Relaxed structures: amorphous SiO2/HfO2 with an oxide layer of 75% Mg and 25% Al

Each slab has the added oxide between SiO2 below and HfO2 above. Learned potentials melted, quenched and relaxed it. DFT then relaxed only its middle, for up to 12 steps.

A slab (Al2Hf24Mg6O105Si24), relaxed in r2SCAN:
161
Lattice="10.5 0 0 0 10.5 0 0 0 28" pbc="T T F"
O 7.487 4.775 5.157
O 4.785 4.361 5.266
O 6.222 2.207 5.429
O 2.153 3.563 5.626
O 9.976 4.324 5.59
O 9.567 6.902 5.622
Si 6.265 3.812 5.715
O 1.538 8.068 5.842
O 0.274 1.742 5.916
Si 8.825 5.439 5.92
O 9.984 9.557 6.011
O 6.051 10.086 5.989
O 8.296 1.01 6.082
Si 3.409 4.463 6.149
Si 0.625 3.317 6.16
O 2.889 5.972 6.171
O 4.306 8.141 6.246
Si 6.728 1.001 6.413
Si 10.488 8.053 6.36
Si 9.77 0.587 6.503
Si 2.859 7.511 6.61
Si 5.507 8.925 6.992
O 6.395 3.799 7.335
O 8.242 5.737 7.406
O 6.797 7.999 7.43
O 0.604 3.731 7.714
O 3.838 4.085 7.683
O 6.477 1.127 8.041
O 0.049 7.833 8.012
O 9.853 0.628 8.11
Si 7.15 6.618 8.223
O 2.609 7.785 8.194
Si 5.287 4.387 8.345
O 4.895 9.647 8.31
O 5.663 5.964 8.411
Si 1.289 8.211 8.974
Si 5.508 0.413 9.1
O 1.396 9.789 9.205
Si 0.62 3.37 9.309
Si 0.383 0.546 9.361
O 1.315 1.874 9.421
O 4.44 1.436 9.743
O 5.487 3.79 9.807
O 7.605 6.867 9.807
O 1.567 4.615 9.874
O 9.795 3.254 10.177
O 1.19 7.321 10.307
O 6.363 10.378 10.373
O 10.011 0.198 10.682
Si 4.791 2.677 10.741
Si 1.249 5.822 10.876
Si 7.113 6.884 11.347
O 3.54 3.24 11.505
O 10.316 5.494 11.549
Si 5.793 9.79 11.75
O 6.513 8.339 11.845
O 4.177 9.889 11.824
O 5.891 2.236 11.867
O 6.055 5.806 11.87
Mg 9.643 2.914 12.063
O 2.321 5.841 12.112
O 1.415 9.527 12.189
Si 10.444 10.322 12.212
O 8.349 6.812 12.481
Al 2.952 4.286 12.701
O 0.322 1.363 12.752
Si 2.867 9.86 12.845
Si 9.643 5.891 12.945
O 9.299 9.558 12.964
O 6.418 0.027 13.106
Si 6.639 1.672 13.168
O 8.173 2.184 13.227
O 1.713 3.387 13.492
O 2.67 0.78 13.6
O 9.227 4.474 13.605
Al 5.62 5.844 13.553
Mg 7.886 8.484 13.671
Mg 2.169 6.993 13.758
O 3.27 8.642 13.834
Si 1.45 1.859 13.918
O 4.086 5.008 13.865
O 0.153 6.762 13.853
O 6.035 7.389 14.383
O 6.163 2.324 14.588
O 6.616 4.928 14.701
Hf 7.984 3.493 14.961
O 0.502 1.813 15.233
Mg 4.616 3.501 15.171
Mg 4.642 8.562 15.206
O 8.438 7.57 15.458
O 0.198 9.532 15.522
O 3.328 2.16 15.63
O 2.045 7.162 15.755
Hf 0.01 7.699 15.756
Hf 6.936 6.498 16.207
O 8.236 2.356 16.645
O 8.35 4.948 16.566
O 5.02 9.941 16.641
Hf 10.312 0.726 16.715
O 4.774 4.719 16.725
O 4.971 7.298 16.726
O 1.78 4.695 16.795
O 8.514 10.192 16.898
Mg 6.89 0.757 17.138
Hf 3.636 1.049 17.128
Hf 3.197 6.065 17.076
O 1.747 0.145 17.202
O 5.494 1.983 17.572
O 10.415 7.852 17.789
O 10.415 2.403 18.021
O 7.114 7.548 18
Hf 8.716 3.789 18.207
O 3.092 7.675 18.35
Hf 5.078 8.71 18.314
Hf 1.473 3.639 18.376
Hf 4.96 3.659 18.428
Hf 8.585 8.891 18.394
Hf 1.605 9.06 18.446
O 3.143 2.462 18.484
O 6.84 4.462 18.821
O 6.764 10.017 18.849
O 10.284 4.846 18.884
O 3.321 4.997 18.902
O 3.508 10.074 18.89
O 10.301 10.131 18.887
O 1.576 3.668 20.515
O 5.078 3.665 20.514
O 8.573 3.667 20.512
O 1.58 8.918 20.519
O 5.073 8.916 20.513
O 8.575 8.916 20.516
O 1.575 0.946 20.711
O 5.074 0.945 20.712
O 8.575 0.943 20.71
O 1.576 6.196 20.71
O 5.076 6.194 20.707
O 8.576 6.195 20.71
Hf 3.325 5.082 20.996
Hf 6.825 5.082 20.996
Hf 10.325 5.083 20.997
Hf 3.324 10.331 21.001
Hf 6.823 10.332 20.998
Hf 10.325 10.333 21
Hf 1.575 2.419 22.1
Hf 5.075 2.419 22.101
Hf 8.574 2.42 22.098
Hf 1.577 7.667 22.102
Hf 5.076 7.668 22.098
Hf 8.576 7.668 22.101
O 3.323 1.272 22.527
O 6.825 1.273 22.522
O 10.324 1.274 22.525
O 3.326 3.714 22.472
O 6.825 3.716 22.474
O 10.322 3.715 22.471
O 3.327 6.521 22.523
O 6.826 6.523 22.522
O 10.326 6.522 22.524
O 3.329 8.963 22.478
O 6.823 8.965 22.472
O 10.324 8.964 22.476

A slab (Al2Hf24Mg6O105Si24), relaxed in r2SCAN:
161
Lattice="10.5 0 0 0 10.5 0 0 0 28" pbc="T T F"
O 8.751 1.072 5.149
O 0.899 1.515 5.266
O 9.747 3.645 5.357
O 7.981 8.925 5.427
O 6.188 0.344 5.627
O 9.071 6.394 5.633
O 3.649 1.097 5.681
Si 9.928 2.061 5.737
Si 7.746 10.481 5.866
O 7.373 4.471 6.006
Si 8.949 4.845 6.138
Si 2.13 1.106 6.264
Si 8.864 7.868 6.308
O 10.311 8.581 6.387
Si 5.07 1.144 6.479
O 5.533 2.681 6.646
O 1.906 10.106 6.841
Si 6.373 3.944 7.156
O 9.815 1.931 7.366
O 2.064 2.247 7.398
O 8.029 0.079 7.472
O 5.334 5.141 7.497
Si 0.784 9.171 7.524
O 9.45 4.824 7.695
O 8.181 7.773 7.793
O 4.922 0.519 7.979
O 1.421 7.861 8.21
Si 9.256 0.728 8.305
O 7.304 3.575 8.45
O 10.433 10.126 8.536
O 3.167 4.187 8.646
Si 4.35 5.271 8.765
O 3.718 6.763 8.845
Si 2.384 2.801 8.861
Si 8.49 4.512 8.979
O 7.687 5.812 9.412
Si 8.181 7.328 9.359
Si 4.774 0.987 9.517
Si 2.327 7.435 9.475
O 3.49 1.942 9.636
O 1.024 2.894 9.661
O 9.288 1.373 9.808
O 6.144 1.567 10.148
O 5.185 4.846 10.058
O 9.567 7.32 10.177
O 7.023 8.112 10.198
O 2.475 8.863 10.209
O 9.248 3.924 10.273
Si 10.172 2.615 10.447
O 4.353 10.326 10.533
O 1.467 6.64 10.607
Si 2.902 10.015 11.193
Si 0.156 7.284 11.442
O 1.837 0.712 11.456
Si 6.565 1.838 11.705
Si 5.394 4.732 11.65
Si 6.672 7.646 11.732
O 0.159 8.858 11.898
O 0.144 2.513 12.032
O 6.389 3.43 11.998
O 6.243 6.119 11.977
O 8.063 1.399 12.058
Mg 9.01 10.109 12.199
O 5.598 8.696 12.291
O 4.053 4.455 12.431
O 8.096 8.044 12.495
O 5.569 0.908 12.681
O 3.312 9.686 12.73
Si 1.128 1.316 12.802
O 0.034 6.553 12.894
Si 4.902 9.925 13.044
O 10.392 0.454 13.404
Mg 9.24 2.253 13.464
Mg 0.385 8.651 13.857
O 2.049 1.805 14.049
O 7.596 9.954 13.957
Mg 4.253 3.515 14.06
Si 7.832 8.367 14.111
O 6.643 7.406 14.485
Mg 0.094 5.618 14.675
O 4.85 9.989 14.659
O 8.069 1.963 14.878
O 10.356 3.584 15.024
O 5.06 5.218 14.954
O 9.161 8.211 15.032
O 5.188 2.194 15.114
Hf 6.561 0.714 15.216
O 1.684 8.932 15.195
Al 6.613 5.894 15.346
O 1.889 6.135 15.331
O 7.92 4.747 15.403
Mg 2.983 10.352 15.351
Al 3.512 5.588 15.689
O 3.217 3.835 15.953
Hf 1.386 2.755 16.159
Hf 8.667 3.182 16.378
O 10.29 6.558 16.733
O 6.571 9.748 16.692
O 3.067 1.398 16.77
O 10.285 1.626 16.822
O 3.793 6.93 16.756
Hf 1.781 7.698 16.774
O 6.95 6.903 16.909
O 6.832 1.881 17.031
Hf 4.821 2.803 16.983
Hf 8.959 8.069 17.195
O 3.243 9.252 17.294
Hf 5.184 8.221 17.48
O 0.216 9.1 17.506
O 0.956 3.994 17.616
O 5.668 4.406 17.664
O 8.617 4.382 18.082
Hf 10.219 0.389 18.448
O 8.47 9.612 18.42
Hf 3.399 0.316 18.535
Hf 6.897 0.391 18.487
Hf 10.49 5.477 18.486
Hf 6.96 5.588 18.528
O 4.924 1.718 18.784
O 1.442 6.849 18.788
O 8.726 6.867 18.897
O 5.198 9.693 18.852
O 1.574 1.118 18.971
O 8.604 1.551 18.994
O 5.438 6.977 18.979
O 3.368 0.382 20.603
O 6.872 0.381 20.604
O 10.366 0.387 20.605
O 3.366 5.63 20.608
O 6.867 5.632 20.605
O 10.374 5.638 20.61
O 3.369 2.908 20.8
O 6.871 2.908 20.799
O 10.369 2.915 20.796
O 3.369 8.157 20.802
O 6.871 8.158 20.8
O 10.371 8.164 20.799
Hf 1.617 1.797 21.086
Hf 5.119 1.795 21.087
Hf 8.621 1.796 21.089
Hf 1.619 7.045 21.094
Hf 5.119 7.044 21.091
Hf 8.621 7.047 21.09
Hf 3.368 4.38 22.191
Hf 6.87 4.379 22.189
Hf 10.37 4.381 22.191
Hf 3.37 9.631 22.188
Hf 6.871 9.631 22.189
Hf 10.37 9.633 22.189
O 1.618 0.426 22.558
O 5.119 0.423 22.56
O 8.618 0.424 22.564
O 1.617 3.231 22.615
O 5.12 3.231 22.613
O 8.621 3.232 22.617
O 1.619 5.674 22.57
O 5.118 5.673 22.563
O 8.617 5.673 22.561
O 1.619 8.485 22.618
O 5.12 8.482 22.614
O 8.621 8.482 22.616

A slab (Al2Hf24Mg6O105Si24), relaxed in r2SCAN:
161
Lattice="10.5 0 0 0 10.5 0 0 0 29" pbc="T T F"
O 8.5 3.417 5.286
O 6.526 1.433 5.805
Si 7.221 2.867 6.206
O 3.839 0.305 6.374
O 5.876 3.805 6.419
Si 9.366 3.855 6.676
Si 5.399 0.698 6.771
O 9.153 5.465 6.828
O 0.466 3.497 6.896
O 6.089 9.77 7.039
O 1.533 9.385 7.226
Si 2.679 0.043 7.522
O 3.312 3.668 7.519
O 8.234 2.994 7.558
O 7.688 7.738 7.616
Si 4.943 3.433 7.73
O 1.906 1.447 7.754
Si 1.785 3.06 7.821
Si 8.811 6.591 7.949
O 5.182 1.82 7.961
O 10.291 7.312 8.141
Si 6.584 8.789 8.206
Si 1.046 8.331 8.404
O 2.461 7.602 8.848
O 5.242 8.067 8.829
O 5.672 4.279 8.909
O 3.459 9.999 8.868
O 8.081 5.749 9.147
O 1.367 3.552 9.317
O 7.314 9.8 9.255
Si 3.756 8.474 9.4
O 0.505 9.265 9.618
Si 6.999 4.678 9.776
O 7.899 3.41 10.205
O 3.581 4.794 10.696
Si 2.123 3.969 10.752
Si 7.408 9.623 10.868
O 3.818 8.549 11.005
O 6.235 5.203 11.147
Si 10.475 8.882 11.125
O 10.419 7.25 11.181
O 8.897 9.303 11.281
O 10.063 2.261 11.424
O 6.911 0.539 11.515
Si 8.923 3.325 11.466
O 1.23 5.035 11.543
O 6.411 8.481 11.489
O 2.4 2.653 11.646
Si 4.726 5.167 11.789
Mg 1.047 1.172 11.947
O 9.211 4.87 11.903
Si 10.484 5.908 12.097
Si 4.94 8.217 12.116
O 0.827 9.754 12.129
O 4.659 6.66 12.515
O 7.845 2.774 12.657
Si 7.294 1.246 12.883
O 4.686 4.082 13.018
O 4.788 9.21 13.418
Mg 3.15 2.737 13.453
O 0.12 6.337 13.6
Mg 6.453 3.723 13.741
O 8.241 0.282 13.787
O 1.904 1.136 13.799
O 6.032 1.646 13.856
O 0.011 9.772 14.858
Si 1.512 10.495 14.858
Si 4.39 9.355 14.986
Si 8.902 9.931 15.024
O 2.744 9.369 15.064
O 7.609 3.207 15.33
O 10.301 3.174 15.414
Mg 10.492 6.13 15.395
O 8.043 8.59 15.365
O 2.81 3.255 15.502
O 5.02 8.016 15.717
Hf 6.618 1.482 15.837
O 5.13 0.017 15.881
Mg 3.455 6.708 15.94
O 4.706 5.185 16.013
Si 8.957 3.723 16.088
O 8.459 0.452 16.247
Al 1.263 2.646 16.215
O 8.863 5.35 16.167
O 1.68 5.955 16.235
O 1.476 0.843 16.272
Si 4.053 3.786 16.442
Al 6.7 8.177 16.44
O 5.166 2.634 16.465
O 6.875 6.837 17.584
O 8.798 3.413 17.709
O 1.114 3.471 17.791
O 6.692 9.328 17.842
O 3.421 6.742 17.942
O 6.822 1.33 17.987
O 3.613 4.13 18.031
O 3.358 9.452 18.048
O 10.323 1.272 18.119
O 3.216 1.389 18.101
Mg 5.153 5.762 18.066
O 10.31 9.237 18.072
Hf 1.735 5.528 18.189
Hf 4.925 0.33 18.336
Hf 8.334 5.483 18.281
O 10.286 6.205 18.276
Hf 1.528 0.164 18.383
Hf 8.678 0.194 18.363
O 6.48 4.521 18.768
Hf 10.325 2.878 19.428
Hf 3.072 2.786 19.546
Hf 6.985 2.789 19.524
Hf 3.371 8.064 19.512
Hf 10.325 7.904 19.568
Hf 6.78 8.115 19.551
O 5.053 2.04 19.712
O 1.656 6.967 19.724
O 8.425 6.958 19.731
O 8.631 1.646 19.841
O 5.154 6.998 19.767
O 1.483 1.621 19.91
O 1.627 4.276 20.021
O 8.741 4.256 20.007
O 1.595 9.443 20.009
O 8.505 9.47 19.976
O 5.143 9.654 19.971
O 3.356 3.143 21.65
O 10.358 3.151 21.648
O 3.357 8.395 21.641
O 6.857 8.399 21.645
O 10.357 8.4 21.649
O 6.852 3.147 21.652
O 3.358 0.422 21.843
O 6.859 0.426 21.838
O 10.358 0.427 21.835
O 3.357 5.669 21.837
O 6.858 5.673 21.84
O 10.356 5.678 21.846
Hf 1.604 4.559 22.132
Hf 5.107 4.554 22.131
Hf 8.608 4.561 22.133
Hf 1.607 9.809 22.127
Hf 5.109 9.808 22.127
Hf 8.608 9.81 22.128
Hf 3.358 1.892 23.234
Hf 6.858 1.892 23.233
Hf 10.359 1.894 23.23
Hf 3.358 7.142 23.224
Hf 6.858 7.145 23.228
Hf 10.358 7.148 23.234
O 1.604 3.186 23.606
O 5.103 3.187 23.61
O 8.609 3.186 23.603
O 1.61 8.438 23.6
O 5.107 8.437 23.599
O 8.607 8.439 23.601
O 1.606 0.744 23.656
O 5.11 0.745 23.655
O 8.609 0.744 23.656
O 1.609 5.997 23.657
O 5.107 5.996 23.651
O 8.605 5.997 23.662

A slab (Al2Hf24Mg6O105Si24), relaxed in r2SCAN:
161
Lattice="10.5 0 0 0 10.5 0 0 0 28" pbc="T T F"
O 1.021 2.878 5.348
O 8.848 3.365 5.327
O 9.662 0.844 5.478
O 3.728 3.622 5.513
O 1.872 5.429 5.534
O 8.934 8.699 5.475
O 8.555 5.945 5.557
O 5.6 1.878 5.816
O 6.349 4.383 5.809
Si 10.038 2.383 5.867
Si 2.183 3.877 5.943
Si 7.954 4.515 6.074
O 3.03 7.819 6.162
Si 8.817 10.15 6.21
Si 5.149 3.364 6.261
Si 9.135 7.288 6.276
O 4.617 9.996 6.33
O 7.244 10.468 6.326
Si 1.817 6.752 6.489
O 0.26 7.228 6.454
Si 5.798 0.552 6.706
Si 4.233 8.568 6.996
O 5.679 7.827 7.191
O 10.024 2.492 7.495
O 2.139 3.711 7.564
O 8.223 7.359 7.635
O 8.171 4.303 7.689
O 9.385 9.998 7.711
O 4.959 3.397 7.889
O 2.187 6.271 8.001
O 5.723 0.973 8.288
Si 9.48 3.697 8.437
Si 6.803 7.678 8.36
O 0.044 4.913 8.54
O 3.749 8.803 8.51
O 1.15 9.013 8.508
Si 1.66 4.864 8.596
O 6.366 6.144 8.902
Si 10.202 9.527 8.992
Si 5.427 2.412 9.128
Si 2.468 8.607 9.429
O 6.972 8.636 9.588
O 9.093 2.96 9.819
O 6.214 3.631 9.977
O 2.212 4.628 10.058
O 10.28 0.518 10.201
Si 6.067 5.277 10.221
O 9.729 8.655 10.247
O 4.635 1.626 10.303
O 2.476 7.228 10.269
O 2.598 9.679 10.616
O 4.531 5.537 10.774
Si 9.831 2.008 10.891
Si 2.956 5.802 10.875
Mg 8.002 7.677 10.91
O 6.962 5.96 11.401
O 0.418 2.975 11.602
Si 4.177 1.487 11.841
O 2.875 2.409 11.839
O 8.821 1.471 12.108
Hf 10.181 9.743 12.132
Si 2.844 9.286 12.183
O 2.417 5.788 12.394
O 3.723 0.085 12.587
O 8.925 8.211 12.573
Si 1.501 2.325 12.685
O 1.342 8.889 12.677
O 5.384 1.972 12.789
O 3.752 8.034 12.764
O 0.836 0.861 12.855
Mg 6.217 6.066 13.284
Si 3.199 6.673 13.524
Si 8.823 1.614 13.779
O 1.941 3.095 14.044
O 7.991 5.564 14.011
O 4.406 5.701 14.015
Al 8.45 7.234 13.972
O 9.114 0.014 14.117
O 6.754 7.823 14.143
Si 5.788 1.629 14.345
O 7.383 2.151 14.359
O 9.728 2.7 14.532
O 5.847 0.059 14.665
O 2.188 7.128 14.692
Mg 3.664 3.968 14.817
O 9.891 7.633 14.998
Mg 8.369 4.131 15.166
O 4.916 2.561 15.299
Al 6.167 8.984 15.306
Mg 0.764 3.468 15.491
Hf 9.586 9.514 15.808
Mg 2.873 9.442 15.994
O 0.972 10.091 15.995
O 2.254 4.815 16.122
O 10.07 4.965 16.104
Hf 0.891 6.55 16.082
O 4.699 8.55 16.251
O 7.668 8.782 16.401
O 2.971 0.733 17.039
O 9.4 0.664 17.1
O 7.767 4.282 17.11
O 2.296 7.874 17.224
O 4.617 4.582 17.417
O 6.179 0.314 17.478
O 10.026 7.98 17.487
Hf 1.022 0.853 17.611
O 0.84 2.976 17.577
Hf 9.697 4.401 18.088
Hf 2.687 4.456 18.051
Hf 4.399 7.816 18.099
O 0.892 5.761 18.227
O 6.201 6.892 18.204
Hf 7.987 7.849 18.158
Hf 7.785 1.039 18.328
Hf 4.541 1.056 18.287
Hf 6.251 4.443 18.389
O 6.172 2.492 18.688
Hf 1.057 7.928 18.812
O 3.345 2.692 18.905
O 8.838 2.728 18.918
O 8.699 6.066 18.896
O 3.34 6.272 18.946
O 3.971 9.613 18.9
O 1.105 9.86 18.888
O 8.253 9.65 18.972
O 4.882 0.936 20.525
O 10.129 0.933 20.506
O 4.88 4.434 20.524
O 10.13 4.428 20.509
O 4.883 7.93 20.523
O 10.13 7.934 20.507
O 2.354 0.932 20.712
O 7.601 0.929 20.709
O 2.356 4.428 20.715
O 7.601 4.431 20.703
O 2.357 7.933 20.714
O 7.601 7.929 20.7
Hf 3.472 2.68 21.01
Hf 8.719 2.681 20.987
Hf 3.473 6.182 21.008
Hf 8.72 6.18 20.987
Hf 3.47 9.683 21.007
Hf 8.718 9.68 20.986
Hf 0.877 0.93 22.095
Hf 6.137 0.928 22.107
Hf 0.881 4.427 22.097
Hf 6.137 4.43 22.104
Hf 0.881 7.931 22.095
Hf 6.139 7.927 22.102
O 2.029 2.677 22.531
O 4.843 2.684 22.484
O 7.285 2.681 22.52
O 10.087 2.679 22.462
O 2.028 6.18 22.524
O 4.841 6.181 22.483
O 7.286 6.18 22.518
O 10.088 6.181 22.462
O 2.027 9.68 22.528
O 4.841 9.683 22.479
O 7.285 9.674 22.52
O 10.085 9.686 22.461

A slab (Al2Hf24Mg6O105Si24), relaxed in r2SCAN:
161
Lattice="10.5 0 0 0 10.5 0 0 0 28" pbc="T T F"
O 0.013 8.662 5.046
O 0.058 4.29 5.054
O 8.322 10.027 5.124
O 9.067 2.102 5.162
O 1.52 6.485 5.296
O 8.272 7.332 5.319
O 6.614 1.457 5.443
O 2.605 4.09 5.419
O 2.578 8.879 5.385
O 8.034 4.657 5.516
Si 9.26 3.594 5.723
Si 9.034 8.709 5.695
Si 8.101 0.973 5.798
Si 1.323 4.971 5.793
Si 1.286 8.006 5.774
O 4.821 10.1 5.809
O 4.25 2.17 5.903
O 4.728 7.453 5.94
O 4.949 4.838 6.241
Si 3.943 8.838 6.236
Si 5.319 1.043 6.299
Si 3.852 3.66 6.331
Si 8.076 6.075 6.323
Si 5.199 6.271 6.946
O 6.773 6.34 7.207
O 9.481 3.463 7.34
O 9.126 8.83 7.32
O 8.233 0.871 7.421
O 1.112 4.947 7.421
O 9.29 6.03 7.404
O 1.049 8.034 7.386
O 3.565 8.89 7.815
O 5.707 0.946 7.889
O 3.523 3.583 7.891
Si 10.117 4.784 8.044
Si 10.39 8.672 8.322
O 4.507 6.543 8.393
Si 7.152 0.854 8.64
O 1.491 1.993 8.668
O 0.237 10.215 8.708
Si 2.946 2.58 9.105
Si 4.088 8.019 9.101
Si 0.414 1.093 9.513
O 3.765 1.325 9.509
O 7.468 10.085 9.525
O 6.969 2.138 9.633
O 10.388 4.881 9.628
O 9.971 7.883 9.644
O 5.537 8.435 9.714
O 9.514 1.934 9.79
Mg 3.438 5.63 10.066
O 3.026 7.518 10.153
Mg 5.273 1.352 10.525
O 2.989 3.635 10.457
Si 8.252 2.605 10.568
O 8.155 4.232 10.568
Si 6.62 9.22 10.646
O 0.939 0.738 10.981
Si 9.588 4.901 11.064
Si 9.458 7.968 11.184
O 7.859 8.367 11.304
O 5.806 10.312 11.498
O 4.47 5.094 11.74
O 9.506 6.403 11.658
O 7.949 2.021 12.035
O 5.026 2.496 11.986
Si 3.834 3.595 11.992
O 10.459 8.964 12.001
O 10.122 3.843 12.138
Si 0.859 10.33 12.326
O 5.125 8.064 12.699
Mg 4.272 9.76 12.849
O 2.378 10.341 12.888
Hf 5.321 6.317 13.198
O 2.94 3.417 13.309
O 0.042 0.694 13.451
Hf 6.492 1.977 13.605
Hf 9.469 2.599 13.626
O 5.549 0.238 14.11
O 5.322 3.478 14.344
Mg 2.091 1.422 14.37
O 7.794 3.481 14.361
O 3.79 6.09 14.378
O 8.189 0.999 14.461
O 6.577 6.085 14.692
O 0.44 2.905 14.827
O 2.017 8.067 14.878
Al 3.537 4.129 15.047
Al 6.486 4.418 15.424
Si 2.796 6.824 15.503
O 3.523 10.456 15.523
Si 5.154 10.304 15.645
Hf 9.55 0.03 15.674
O 2.869 2.627 15.858
O 2.186 5.352 15.931
O 1.041 0.609 16.009
O 5.589 8.862 16.241
O 4.745 4.585 16.349
O 10.448 8.777 16.28
Mg 6.696 7.034 16.462
O 5.717 1.079 16.573
Hf 1.946 9.334 16.624
Hf 0.637 2.579 16.795
O 9.328 1.649 16.948
O 7.323 4.753 16.911
O 3.227 7.588 16.963
O 8.354 9.852 17.113
O 10.338 4.311 17.242
O 8.374 7.061 17.422
Hf 3.754 1.701 17.462
Mg 1.285 5.583 17.624
Hf 7.515 1.042 17.951
O 3.439 10.284 18.009
Hf 8.801 5.219 18.12
O 5.492 6.691 18.07
Hf 9.668 8.398 18.224
Hf 4.466 4.985 18.284
O 2.004 2.515 18.351
Hf 4.767 8.576 18.355
O 4.811 2.882 18.547
O 1.026 9.314 18.528
O 0.041 6.619 18.648
O 6.196 9.979 18.663
O 7.553 2.895 18.841
O 2.67 5.463 18.984
O 8.404 0.469 19.667
O 3.461 8.57 19.919
O 0.482 1.028 20.01
O 0.191 4.295 20.07
O 8.431 5.371 20.108
O 5.015 4.585 20.225
O 8.603 8.202 20.164
O 5.919 7.959 20.306
Hf 1.522 2.754 20.47
Hf 6.506 3.067 20.491
Hf 1.808 9.909 20.506
O 5.811 1.145 20.646
Hf 6.948 9.805 20.573
Hf 1.414 6.016 20.728
O 0.956 7.985 20.842
O 2.835 1.305 20.997
Hf 7.086 6.488 21.253
Hf 9.506 0.99 21.416
O 8.139 2.485 21.538
O 2.45 4.211 21.477
Hf 9.294 4.298 21.633
Hf 4.294 8.125 21.709
O 7.016 4.561 21.94
O 2.997 6.538 21.935
Hf 9.679 8.269 21.875
Hf 4.304 4.798 22.04
O 0.327 10.04 22.026
Hf 4.421 0.895 22.079
O 0.102 2.678 22.059
O 10.378 5.958 22.119
O 8.328 9.947 22.082
O 3.099 9.687 22.239
O 5.612 9.706 22.199
O 5.383 6.511 22.473
O 4.752 2.845 22.554
O 8.145 7.247 22.646

A slab (Al2Hf24Mg6O105Si24), relaxed in r2SCAN:
161
Lattice="10.5 0 0 0 10.5 0 0 0 28" pbc="T T F"
O 4.976 3.59 5.373
O 7.311 4.863 5.425
O 5.118 6.359 5.433
O 6.064 8.851 5.485
O 5.819 0.955 5.574
O 8.28 0.032 5.706
O 8.697 2.614 5.679
O 0.345 1.408 5.752
O 3.318 1.573 5.851
Si 5.746 4.946 5.889
Si 4.845 2.131 6.125
O 3.46 8.271 6.088
Si 6.719 10.214 6.11
Si 8.514 4.124 6.237
O 9.864 5.05 6.183
Si 5.002 7.804 6.163
Si 9.296 1.217 6.255
Si 1.825 1.175 6.429
O 1.703 10.051 6.435
O 1.164 7.209 6.64
Si 2.095 8.552 6.915
Si 0.31 5.913 7.214
O 5.679 4.941 7.522
O 5.481 2.404 7.635
O 1.847 2.175 7.717
O 7.958 3.794 7.733
O 6.62 9.999 7.747
O 5.318 7.782 7.763
O 9.252 0.925 7.885
O 1.253 4.799 7.947
Si 6.4 3.652 8.206
O 9.771 6.56 8.24
O 2.117 8.838 8.514
Si 1.799 3.466 8.696
Si 5.643 9.071 8.696
O 8.858 8.914 8.914
O 4.357 10.012 9.014
Si 9.101 0.004 9.22
O 3.319 3.58 9.162
Si 9.598 7.601 9.502
Si 3.21 9.03 9.713
O 0.609 3.326 9.77
O 5.96 3.697 9.774
O 0.06 0.213 9.902
O 6.356 8.822 10.127
Si 4.406 3.699 10.327
O 3.91 7.663 10.349
O 7.996 0.311 10.419
O 0.319 8.175 10.441
O 8.555 6.988 10.54
O 8.664 4.372 10.614
Si 10.332 4.205 10.895
Si 0.764 9.682 10.91
O 2.387 9.774 10.873
O 3.974 5.075 11.049
O 6.258 6.199 10.963
Si 7.849 5.691 11.142
Si 6.903 9.891 11.234
O 0.383 5.639 11.287
Si 4.646 6.508 11.294
O 4.247 2.48 11.358
O 5.65 0.292 11.737
O 0.073 3.195 12.13
Si 5.154 1.673 12.42
O 0.33 10.034 12.4
O 7.344 9.045 12.588
O 7.916 5.683 12.774
O 4.666 6.845 12.876
O 6.399 2.479 13.021
Mg 0.387 6.51 13.016
Mg 6.615 7.174 13.009
Si 0.322 3.538 13.668
Mg 7.526 3.979 13.687
O 4.199 1.404 13.764
Si 0.362 9.639 13.977
O 0.537 8.065 14.141
O 9.304 3.045 14.189
O 0.594 5.021 14.203
O 1.59 2.757 14.251
O 9.354 10.214 14.44
Al 2.627 1.433 14.608
O 1.477 0.086 14.71
Hf 7.435 9.378 14.758
O 6.332 7.675 14.887
Mg 5.654 2.279 14.952
Mg 4.586 6.449 14.986
O 6.206 4.159 15.093
O 7.013 0.727 15.344
Hf 9.035 1.568 15.438
Mg 1.622 4.724 16.069
O 2.866 6.323 16.064
O 2.975 1.668 16.315
O 8.243 8.773 16.402
O 0.05 1.864 16.62
O 8.142 2.836 16.594
O 7.905 5.842 16.812
O 5.338 5.944 16.818
O 0.236 9.307 16.834
O 2.779 9.287 16.788
O 5.578 2.202 16.928
O 0.296 5.931 16.858
O 5.718 9.459 16.902
Hf 1.453 7.607 17.032
Hf 6.664 4.221 17.112
Hf 1.501 0.402 17.166
Hf 6.729 7.517 17.17
Al 6.43 0.599 17.31
O 2.887 4.068 17.689
O 8.122 0.561 17.893
Hf 3.941 2.342 18.185
Hf 3.893 5.768 18.226
Hf 9.359 5.803 18.283
Hf 4.108 9.318 18.3
Hf 9.279 9.296 18.257
Hf 9.342 2.495 18.353
O 2.803 7.452 18.521
O 2.845 0.624 18.636
O 8.095 7.628 18.636
O 0.079 4.019 18.739
O 5.251 4.096 18.715
O 8.051 4.096 18.666
O 0.123 7.615 18.738
O 5.34 7.611 18.734
O 0.083 0.565 18.777
O 5.364 0.568 18.774
O 4.169 2.328 20.407
O 9.42 2.324 20.407
O 4.171 5.821 20.402
O 9.418 5.826 20.402
O 4.169 9.337 20.4
O 9.417 9.336 20.398
O 1.444 2.326 20.606
O 6.694 2.323 20.596
O 1.441 5.823 20.599
O 6.693 5.819 20.603
O 1.442 9.328 20.596
O 6.691 9.322 20.599
Hf 0.326 0.576 20.891
Hf 5.575 0.573 20.888
Hf 0.328 4.073 20.894
Hf 5.576 4.069 20.893
Hf 0.329 7.576 20.886
Hf 5.582 7.571 20.889
Hf 2.912 2.324 21.993
Hf 8.159 2.32 21.989
Hf 2.914 5.823 21.985
Hf 8.164 5.82 21.988
Hf 2.913 9.328 21.983
Hf 8.164 9.325 21.985
O 1.76 0.573 22.417
O 4.202 0.576 22.362
O 7.008 0.573 22.414
O 9.451 0.573 22.363
O 1.763 4.077 22.42
O 4.204 4.075 22.366
O 7.012 4.069 22.418
O 9.451 4.075 22.362
O 1.767 7.576 22.408
O 4.205 7.577 22.355
O 7.017 7.571 22.414
O 9.456 7.577 22.355
